Relaxed structures from a DFT study of the reaction N-H* + Hf(NMe2)4 → N-Hf(NMe2)3* + HNMe2 (first ligand exchange) on β-Si3N4(0001) with 6.0 NH2 and 6.0 NH per nm²

They can include metastable forms and reference structures, such as a clean host or a free molecule. Learned potentials proposed many of the starting structures, and made any amorphous part.

A slab (C6H62HfN72Si45), relaxed in r2SCAN+rVV10 with the first 60 atoms held:
186
Lattice="13.1581 0 0 -6.5791 11.3953 0 0 0 27.5" pbc="T T F"
H 10.907 0.976 6
H 6.859 1.361 6
H 1.971 1.461 6
H 4.328 4.775 6
H 0.28 5.159 6
H 8.55 5.26 6
H -2.251 8.573 6
H 6.859 8.958 6
H 1.971 9.058 6
H 4.546 1.866 6.36
H -0.657 2.727 6.36
H 9.269 3.005 6.359
H -2.033 5.664 6.36
H 5.922 6.525 6.36
H 2.689 6.803 6.359
H 4.546 9.463 6.36
H -0.657 10.323 6.36
H -3.89 10.602 6.359
N 8.772 0 7.197
Si 10.487 0.212 7.197
Si 7.731 1.379 7.197
Si 1.52 2.207 7.197
N -0.203 2.392 7.197
N 4.609 2.426 7.197
N 8.752 2.779 7.197
N 2.193 3.798 7.197
Si 3.908 4.011 7.197
Si 1.152 5.177 7.197
Si 8.099 6.006 7.197
N -1.97 6.225 7.197
N 6.376 6.191 7.197
N 2.173 6.577 7.197
N -4.386 7.597 7.197
Si -2.672 7.809 7.197
Si 7.731 8.975 7.197
Si 1.52 9.804 7.197
N -0.203 9.989 7.197
N 4.609 10.023 7.197
N -4.406 10.375 7.197
N 4.386 0 8.649
N 10.985 1.02 8.649
N 1.97 1.372 8.649
N 6.783 1.406 8.649
Si 5.059 1.591 8.649
Si -1.152 2.42 8.649
Si 9.251 3.586 8.649
N -2.193 3.799 8.649
N 4.406 4.818 8.649
N 0.203 5.205 8.649
N 8.549 5.171 8.649
Si -1.52 5.389 8.649
Si 5.427 6.218 8.649
Si 2.672 7.384 8.649
N 4.386 7.597 8.649
N -2.173 8.617 8.649
N 1.97 8.969 8.649
N 6.782 9.003 8.649
Si 5.059 9.188 8.649
Si -1.152 10.017 8.649
Si -3.908 11.183 8.649
N 8.772 -0.001 10.132
Si 10.492 0.2 10.102
Si 7.739 1.39 10.102
Si 1.506 2.208 10.102
N -0.218 2.392 10.094
N 4.616 2.413 10.093
N 8.761 2.792 10.094
N 2.193 3.799 10.132
Si 3.914 3.998 10.101
Si 1.16 5.19 10.103
Si 8.085 6.006 10.101
N -1.96 6.211 10.094
N 6.36 6.19 10.094
N 2.182 6.593 10.097
N -4.387 7.597 10.131
Si -2.665 7.796 10.1
Si 7.737 8.987 10.101
Si 1.506 9.803 10.108
N -0.219 9.988 10.092
N 4.616 10.008 10.096
N -4.401 10.39 10.094
Si -1.168 10.008 11.549
N 4.382 0.002 11.64
N 10.992 1 11.556
N 1.949 1.377 11.558
N 6.795 1.427 11.556
Si 5.076 1.586 11.553
Si -1.163 2.406 11.556
Si 9.25 3.602 11.555
N -2.19 3.797 11.644
N 4.413 4.799 11.556
N 0.22 5.222 11.559
N 8.533 5.174 11.555
Si -1.501 5.383 11.554
Si 5.417 6.206 11.555
Si 2.665 7.404 11.561
N -2.168 8.598 11.554
N 1.945 8.974 11.57
N 6.794 9.018 11.556
Si 5.072 9.183 11.557
Si -3.914 11.2 11.554
N 4.385 7.595 11.652
N -0.157 2.425 12.938
N 4.557 2.444 12.935
N 8.761 2.727 12.936
N -2.015 6.246 12.935
N 6.426 6.221 12.935
N 2.187 6.519 12.948
N -0.168 10.038 12.925
N 4.55 10.046 12.939
N -4.401 10.32 12.937
Si 10.472 0.232 13.022
Si 7.726 1.371 13.02
Si 1.536 2.21 13.02
Si 3.901 4.018 13.015
Si 1.146 5.16 13.024
Si 8.12 6.005 13.018
Si -2.678 7.818 13.014
Si 7.729 8.956 13.013
Si 1.524 9.812 13.043
N 8.768 0.005 13.183
N 2.196 3.799 13.188
N -4.383 7.595 13.182
H 4.14 1.812 13.617
H 9.515 2.675 13.622
H -0.502 3.095 13.624
H -2.425 5.614 13.622
H 2.961 6.441 13.609
H 6.085 6.894 13.62
H 4.161 9.415 13.636
H -3.643 10.276 13.617
H -0.513 10.715 13.603
N 10.908 1.122 14.432
N 6.73 1.314 14.428
N 2.094 1.376 14.43
N 4.363 4.917 14.419
N 0.145 5.096 14.432
N 8.677 5.175 14.427
H 1.746 7.986 14.361
N -2.222 8.709 14.423
N 6.722 8.896 14.42
H 5.35 5.105 14.532
H -1.232 8.876 14.545
N 1.925 8.986 14.497
H 6.078 9.667 14.535
H 1.775 0.426 14.559
H 11.889 1.332 14.552
H 6.054 2.052 14.56
H 8.375 4.22 14.557
H -0.51 5.852 14.569
H 10.519 0.683 15.263
H 7.214 1.09 15.287
H 2.011 1.911 15.284
H 3.953 4.577 15.278
H 0.646 4.888 15.285
H 8.615 5.706 15.283
H -2.644 8.377 15.28
H 7.229 8.72 15.277
H -1.283 10.788 15.757
H 3.604 7.188 16.134
H 4.835 9.181 16.458
Hf 1.863 9.517 16.475
H 5.54 10.8 16.532
H 2.575 5.846 16.614
C -1.116 10.88 16.827
C 3.022 6.788 16.971
C 4.808 10.127 17.008
N 3.475 10.695 17
H 5.308 0.54 17.098
N 0.208 10.434 17.197
H 10.724 1.282 17.336
N 1.997 7.715 17.402
H -1.888 10.295 17.35
C 10.016 0.544 17.743
H 9.02 0.99 17.701
H 3.722 6.535 17.781
H 5.166 9.928 18.031
H 0.703 6.209 18.111
C 1.175 7.146 18.445
C 0.433 10.601 18.627
H 0.378 7.833 18.732
H 10.281 0.402 18.803
H 6.973 0.263 18.927
H 1.423 10.223 18.924
H -0.311 10.055 19.223
H 1.761 6.907 19.346

A slab (C6H62HfN72Si45), relaxed in r2SCAN+rVV10 with the first 60 atoms held:
186
Lattice="13.1581 0 0 -6.5791 11.3953 0 0 0 27.5" pbc="T T F"
H 10.907 0.976 6
H 6.859 1.361 6
H 1.971 1.461 6
H 4.328 4.775 6
H 0.28 5.159 6
H 8.55 5.26 6
H -2.251 8.573 6
H 6.859 8.958 6
H 1.971 9.058 6
H 4.546 1.866 6.36
H -0.657 2.727 6.36
H 9.269 3.005 6.359
H -2.033 5.664 6.36
H 5.922 6.525 6.36
H 2.689 6.803 6.359
H 4.546 9.463 6.36
H -0.657 10.323 6.36
H -3.89 10.602 6.359
N 8.772 0 7.197
Si 10.487 0.212 7.197
Si 7.731 1.379 7.197
Si 1.52 2.207 7.197
N -0.203 2.392 7.197
N 4.609 2.426 7.197
N 8.752 2.779 7.197
N 2.193 3.798 7.197
Si 3.908 4.011 7.197
Si 1.152 5.177 7.197
Si 8.099 6.006 7.197
N -1.97 6.225 7.197
N 6.376 6.191 7.197
N 2.173 6.577 7.197
N -4.386 7.597 7.197
Si -2.672 7.809 7.197
Si 7.731 8.975 7.197
Si 1.52 9.804 7.197
N -0.203 9.989 7.197
N 4.609 10.023 7.197
N -4.406 10.375 7.197
N 4.386 0 8.649
N 10.985 1.02 8.649
N 1.97 1.372 8.649
N 6.783 1.406 8.649
Si 5.059 1.591 8.649
Si -1.152 2.42 8.649
Si 9.251 3.586 8.649
N -2.193 3.799 8.649
N 4.406 4.818 8.649
N 0.203 5.205 8.649
N 8.549 5.171 8.649
Si -1.52 5.389 8.649
Si 5.427 6.218 8.649
Si 2.672 7.384 8.649
N 4.386 7.597 8.649
N -2.173 8.617 8.649
N 1.97 8.969 8.649
N 6.782 9.003 8.649
Si 5.059 9.188 8.649
Si -1.152 10.017 8.649
Si -3.908 11.183 8.649
Si 10.491 0.199 10.1
Si 7.738 1.39 10.103
Si 1.507 2.208 10.101
N -0.217 2.391 10.093
N 4.617 2.414 10.094
N 8.761 2.791 10.093
N 2.194 3.799 10.132
Si 3.914 3.999 10.102
Si 1.161 5.191 10.101
Si 8.085 6.006 10.102
N -1.962 6.211 10.093
N 6.359 6.191 10.096
N 2.182 6.593 10.098
N -4.387 7.597 10.131
Si -2.665 7.797 10.1
Si 7.738 8.987 10.1
Si 1.506 9.802 10.11
N -0.219 9.988 10.093
N 4.615 10.008 10.096
N -4.4 10.389 10.094
N 2.192 11.393 10.133
N 4.385 0.002 11.643
N 10.991 1.001 11.552
N 1.952 1.376 11.556
N 6.795 1.425 11.557
Si 5.076 1.587 11.555
Si -1.162 2.405 11.554
Si 9.249 3.601 11.554
N -2.191 3.796 11.643
N 4.41 4.801 11.558
N 0.218 5.221 11.554
N 8.532 5.173 11.554
Si -1.503 5.382 11.552
Si 5.415 6.207 11.557
Si 2.663 7.403 11.564
N -2.166 8.598 11.554
N 1.945 8.974 11.573
N 6.793 9.017 11.555
Si 5.072 9.184 11.558
Si -1.164 10.007 11.552
Si -3.911 11.199 11.554
N 4.384 7.597 11.657
N -0.156 2.419 12.935
N 4.562 2.45 12.938
N 8.758 2.73 12.936
N -2.019 6.243 12.933
N 6.423 6.218 12.938
N -0.165 10.034 12.931
N 4.554 10.053 12.941
N -4.398 10.318 12.935
Si 10.471 0.237 13.018
Si 7.724 1.372 13.021
Si 1.537 2.206 13.02
Si 3.899 4.021 13.019
Si 1.141 5.154 13.019
Si 8.118 6.003 13.019
N 2.18 6.517 12.952
Si -2.679 7.816 13.013
Si 7.731 8.954 13.01
Si 1.528 9.812 13.049
N 8.768 0.007 13.186
N 2.194 3.796 13.189
N -4.383 7.592 13.179
H 4.148 1.817 13.622
H 9.514 2.675 13.618
H -0.495 3.101 13.613
H -2.444 5.61 13.611
H 2.958 6.428 13.608
H 6.086 6.896 13.621
H 4.159 9.419 13.632
H -3.64 10.273 13.615
H -0.512 10.712 13.607
H 1.808 7.984 14.345
N 10.899 1.15 14.416
N 6.731 1.313 14.432
N 2.097 1.372 14.429
N 4.34 4.928 14.424
N 0.121 5.066 14.41
N 8.68 5.175 14.427
N -2.225 8.708 14.42
N 6.724 8.895 14.414
H 11.877 1.366 14.541
H -0.555 5.805 14.541
H -1.238 8.889 14.543
N 1.951 8.987 14.5
H 6.08 9.667 14.517
H 1.784 0.42 14.557
H 6.062 2.057 14.571
H 8.378 4.22 14.562
H 5.32 5.136 14.555
H 10.491 0.754 15.257
H 7.223 1.092 15.288
H 2.019 1.905 15.284
H 3.911 4.608 15.281
H 0.603 4.843 15.268
H 8.618 5.71 15.282
H -2.648 8.386 15.28
H 7.23 8.729 15.274
H -0.999 10.687 15.792
H 5.564 10.996 16.321
H 0.882 6.957 16.438
H 4.96 9.332 16.401
Hf 2.095 9.485 16.488
H 2.199 5.817 16.706
C 4.939 10.304 16.907
C -0.919 10.669 16.877
N 3.577 10.778 17.052
H 5.412 0.283 17.24
C 1.65 6.658 17.162
H 10.652 1.426 17.333
H -1.693 9.99 17.269
N 0.402 10.271 17.304
N 2.526 7.764 17.476
C 10.086 0.613 17.812
H 9.05 0.941 17.911
H 5.426 10.174 17.886
H 1.131 6.274 18.054
H 4.168 6.61 18.14
C 3.506 7.424 18.476
H 4.133 8.287 18.709
H 10.504 0.486 18.823
C 0.503 10.291 18.756
H 1.501 9.986 19.091
H -0.222 9.61 19.226
H 0.321 11.3 19.155
H 3.033 7.089 19.412

A slab (C6H62HfN72Si45), relaxed in r2SCAN+rVV10 with the first 60 atoms held:
186
Lattice="13.1581 0 0 -6.5791 11.3953 0 0 0 27.5" pbc="T T F"
H 10.907 0.976 6
H 6.859 1.361 6
H 1.971 1.461 6
H 4.328 4.775 6
H 0.28 5.159 6
H 8.55 5.26 6
H -2.251 8.573 6
H 6.859 8.958 6
H 1.971 9.058 6
H 4.546 1.866 6.36
H -0.657 2.727 6.36
H 9.268 3.005 6.359
H -2.033 5.664 6.36
H 5.922 6.525 6.36
H 2.69 6.803 6.359
H 4.546 9.463 6.36
H -0.657 10.323 6.36
H -3.89 10.602 6.359
N 8.772 0 7.197
Si 10.487 0.212 7.197
Si 7.731 1.378 7.197
Si 1.52 2.207 7.197
N -0.203 2.392 7.197
N 4.609 2.426 7.197
N 8.752 2.779 7.197
N 2.193 3.798 7.197
Si 3.908 4.011 7.197
Si 1.152 5.177 7.197
Si 8.099 6.006 7.197
N -1.97 6.225 7.197
N 6.376 6.19 7.197
N 2.173 6.577 7.197
N -4.386 7.597 7.197
Si -2.672 7.809 7.197
Si 7.731 8.975 7.197
Si 1.52 9.804 7.197
N -0.203 9.989 7.197
N 4.609 10.023 7.197
N -4.406 10.375 7.197
N 4.386 0 8.649
N 10.985 1.02 8.649
N 1.97 1.372 8.649
N 6.782 1.406 8.649
Si 5.059 1.591 8.649
Si -1.152 2.42 8.649
Si 9.251 3.586 8.649
N -2.193 3.798 8.649
N 4.406 4.818 8.649
N 0.203 5.205 8.649
N 8.549 5.171 8.649
Si -1.52 5.39 8.649
Si 5.427 6.218 8.649
Si 2.672 7.384 8.649
N 4.386 7.597 8.649
N -2.173 8.617 8.649
N 1.97 8.969 8.649
N 6.782 9.003 8.649
Si 5.059 9.188 8.649
Si -1.152 10.017 8.649
Si -3.908 11.183 8.649
Si 10.491 0.197 10.099
Si 7.741 1.388 10.1
Si 1.508 2.212 10.094
N -0.217 2.389 10.09
N 4.613 2.412 10.098
N 8.756 2.795 10.095
N 2.192 3.8 10.128
Si 3.912 4.003 10.1
Si 1.157 5.193 10.107
Si 8.085 6.01 10.101
N -1.96 6.212 10.098
N 6.361 6.195 10.093
N 2.181 6.593 10.098
N -4.386 7.6 10.129
Si -2.665 7.796 10.104
Si 7.737 8.989 10.105
Si 1.507 9.803 10.103
N -0.218 9.986 10.095
N 4.618 10.009 10.096
N -4.399 10.392 10.099
N 2.193 11.393 10.123
N 10.979 1.005 11.548
N 1.967 1.383 11.55
Si 5.079 1.578 11.549
Si -1.176 2.407 11.54
N 4.407 4.811 11.546
N 6.798 1.405 11.554
Si 9.243 3.61 11.555
N -2.195 3.801 11.648
N 0.219 5.213 11.559
N 8.534 5.185 11.556
Si -1.497 5.388 11.563
Si 5.417 6.213 11.555
Si 2.662 7.399 11.566
N -2.17 8.599 11.559
N 1.952 8.976 11.558
N 6.798 9.025 11.562
Si 5.076 9.187 11.561
Si -1.161 9.999 11.555
Si -3.909 11.198 11.561
N -2.19 11.388 11.649
N 4.384 7.601 11.656
N -0.167 2.399 12.915
N 4.579 2.459 12.922
N 8.741 2.738 12.936
N 6.428 6.228 12.933
N -2.001 6.255 12.949
N -0.155 10.01 12.938
N 4.57 10.06 12.94
Si 10.479 0.235 13.02
Si 7.732 1.365 13.012
Si 1.524 2.242 12.977
Si 3.924 4.035 13.017
Si 1.129 5.166 13.049
Si 8.122 6.022 13.02
N 2.153 6.536 12.953
Si -2.673 7.825 13.027
Si 7.724 8.977 13.03
Si 1.541 9.804 13.024
N -4.418 10.358 12.962
N 8.77 0 13.175
N 2.217 3.806 13.164
N -4.381 7.614 13.182
H 9.5 2.686 13.617
H -0.519 3.067 13.6
H -2.405 5.626 13.642
H 2.899 6.497 13.647
H 6.081 6.896 13.62
H 4.16 9.43 13.629
H -3.667 10.307 13.65
H -0.539 10.625 13.65
H 4.698 1.923 13.772
N 10.869 1.144 14.425
N 4.364 4.899 14.428
N 8.689 5.195 14.428
N -2.235 8.729 14.44
N 6.726 8.895 14.436
N 2.105 8.988 14.434
N 6.75 1.35 14.453
N 0.278 4.937 14.501
N 1.798 1.589 14.587
H 8.393 4.24 14.568
H 5.334 5.148 14.551
H 1.806 8.038 14.596
H -1.245 8.852 14.603
H 6.056 9.636 14.588
H 1.325 0.699 14.73
H 11.807 1.423 14.678
H 6.391 2.249 14.749
H -0.489 5.568 14.698
H 2.778 1.433 14.793
H 7.217 0.913 15.237
H 10.335 0.894 15.244
H 3.954 4.497 15.268
H 8.639 5.728 15.284
H -2.687 8.39 15.279
H 7.208 8.652 15.29
H 2.104 9.53 15.287
Hf 1.091 3.677 15.995
H 0.485 6.86 16.118
H 4.733 2.23 16.461
H 3.223 1.328 16.699
H 12.406 0.308 16.836
N -0.318 2.386 16.751
N 3.013 3.434 16.848
H -1.807 3.867 16.808
H 10.729 2.213 16.867
H 0.958 0.734 17.022
C 3.776 2.214 17.015
C -1.61 2.867 17.2
H 4.738 4.622 17.232
C 0.468 6.588 17.174
C -0.059 1.057 17.258
N 0.64 5.166 17.344
H 3.184 5.448 17.444
C 3.695 4.495 17.573
H -0.487 6.937 17.605
H 1.263 7.163 17.683
H 4.037 2.054 18.072
H -1.663 2.916 18.298
H -0.17 1.012 18.353
H 3.748 4.274 18.65
C 0.608 4.835 18.755
H 0.747 3.762 18.908
H -0.351 5.122 19.215
H 1.399 5.357 19.315

A slab (C6H62HfN72Si45), relaxed in r2SCAN+rVV10 with the first 60 atoms held:
186
Lattice="13.1581 0 0 -6.5791 11.3953 0 0 0 27.5" pbc="T T F"
H 10.907 0.976 6
H 6.859 1.361 6
H 1.971 1.461 6
H 4.328 4.775 6
H 0.28 5.159 6
H 8.55 5.26 6
H -2.251 8.573 6
H 6.859 8.958 6
H 1.971 9.058 6
H 4.546 1.866 6.36
H -0.657 2.727 6.36
H 9.268 3.005 6.359
H -2.033 5.664 6.36
H 5.922 6.525 6.36
H 2.69 6.803 6.359
H 4.546 9.463 6.36
H -0.657 10.323 6.36
H -3.89 10.602 6.359
N 8.772 0 7.197
Si 10.487 0.212 7.197
Si 7.731 1.378 7.197
Si 1.52 2.207 7.197
N -0.203 2.392 7.197
N 4.609 2.426 7.197
N 8.752 2.779 7.197
N 2.193 3.798 7.197
Si 3.908 4.011 7.197
Si 1.152 5.177 7.197
Si 8.099 6.006 7.197
N -1.97 6.225 7.197
N 6.376 6.19 7.197
N 2.173 6.577 7.197
N -4.386 7.597 7.197
Si -2.672 7.809 7.197
Si 7.731 8.975 7.197
Si 1.52 9.804 7.197
N -0.203 9.989 7.197
N 4.609 10.023 7.197
N -4.406 10.375 7.197
N 4.386 0 8.649
N 10.985 1.02 8.649
N 1.97 1.372 8.649
N 6.782 1.406 8.649
Si 5.059 1.591 8.649
Si -1.152 2.42 8.649
Si 9.251 3.586 8.649
N -2.193 3.798 8.649
N 4.406 4.818 8.649
N 0.203 5.205 8.649
N 8.549 5.171 8.649
Si -1.52 5.39 8.649
Si 5.427 6.218 8.649
Si 2.672 7.384 8.649
N 4.386 7.597 8.649
N -2.173 8.617 8.649
N 1.97 8.969 8.649
N 6.782 9.003 8.649
Si 5.059 9.188 8.649
Si -1.152 10.017 8.649
Si -3.908 11.183 8.649
N 8.774 0 10.127
Si 10.497 0.2 10.106
Si 7.741 1.386 10.094
Si 1.505 2.208 10.103
N -0.22 2.39 10.098
N 4.62 2.412 10.1
N 8.756 2.793 10.09
N 2.196 3.797 10.129
Si 3.916 3.999 10.105
Si 1.162 5.186 10.101
Si 8.083 6.01 10.098
N -1.958 6.214 10.096
N 6.358 6.189 10.096
N 2.185 6.587 10.094
N -4.388 7.599 10.124
Si -2.669 7.796 10.1
Si 7.736 8.987 10.103
Si 1.51 9.804 10.1
N -0.217 9.992 10.099
N 4.619 10.009 10.098
N -4.401 10.39 10.095
Si 9.251 3.614 11.539
N 8.539 5.184 11.548
N 1.962 8.971 11.546
Si -1.174 10.006 11.549
N 4.378 0.001 11.649
N 10.984 1.002 11.559
N 1.953 1.379 11.559
N 6.793 1.404 11.551
Si 5.074 1.585 11.562
Si -1.165 2.401 11.563
N -2.189 3.799 11.648
N 4.416 4.794 11.562
N 0.223 5.21 11.556
Si -1.495 5.384 11.555
Si 5.418 6.204 11.561
Si 2.672 7.396 11.556
N -2.183 8.605 11.554
N 6.797 9.015 11.558
Si 5.076 9.188 11.566
Si -3.919 11.2 11.555
N 4.39 7.597 11.657
N -0.162 2.404 12.949
N 8.74 2.745 12.914
N 6.428 6.206 12.941
N -1.998 6.255 12.937
N 2.178 6.514 12.935
N -0.161 9.998 12.923
N -4.412 10.323 12.938
Si 10.487 0.237 13.048
Si 7.76 1.358 12.977
Si 1.533 2.2 13.027
N 4.6 2.445 12.963
Si 3.911 4.016 13.031
Si 1.153 5.148 13.02
Si 8.122 6.001 13.02
Si -2.684 7.816 13.012
Si 7.72 8.957 13.024
Si 1.532 9.778 13.016
N 4.584 10.062 12.953
N 2.204 3.785 13.182
N -4.385 7.599 13.175
N 2.187 11.37 13.158
H 9.494 2.718 13.599
H -0.503 3.073 13.639
H -2.422 5.624 13.618
H 2.931 6.479 13.621
H 6.087 6.877 13.629
H 4.177 9.435 13.647
H 4.18 1.82 13.65
H -3.688 10.348 13.65
H -0.683 10.17 13.771
N 2.097 1.369 14.44
N 4.34 4.922 14.437
N 0.153 5.068 14.427
N 8.715 5.209 14.426
N 6.732 8.877 14.435
N 2.06 8.968 14.429
N 10.715 1.091 14.501
N -2.207 8.675 14.453
H 1.708 0.451 14.604
N 7.063 1.451 14.59
H 5.316 5.132 14.587
H -0.523 5.803 14.573
H 1.792 8.004 14.556
H 6.058 9.61 14.597
H 11.644 1.446 14.69
H 6.524 2.302 14.729
H 8.487 4.26 14.682
H -1.248 8.538 14.748
H 6.442 0.677 14.801
H 8.769 5.8 15.242
H -2.817 8.484 15.237
H 2.03 1.931 15.279
H 3.89 4.623 15.29
H 0.637 4.832 15.282
H 7.201 8.607 15.287
H 1.926 9.527 15.27
Hf 9.229 1.034 16.006
H 5.708 11.365 16.119
H -0.415 9.994 16.469
H 6.137 0.357 16.714
N 8.815 2.902 16.756
H 10.836 3.472 16.787
H 7.231 4.313 16.856
H 9.7 4.823 16.888
N 1.487 10.884 16.858
H 6.747 2.617 17.029
C 0.049 10.829 17.026
C 12.065 0.121 17.175
C 9.875 3.783 17.201
H 1.662 8.797 17.244
N 10.75 0.688 17.349
C 7.535 3.336 17.269
H 3.151 9.736 17.454
H -0.31 0.771 17.603
C 2.069 9.765 17.585
H 5.584 10.541 17.684
H -0.219 10.679 18.083
H 9.964 3.79 18.299
H 7.552 3.445 18.365
H 1.852 9.83 18.661
C 10.483 0.883 18.761
H 9.487 1.305 18.915
H 11.216 1.565 19.22
H 3.955 11.331 19.32
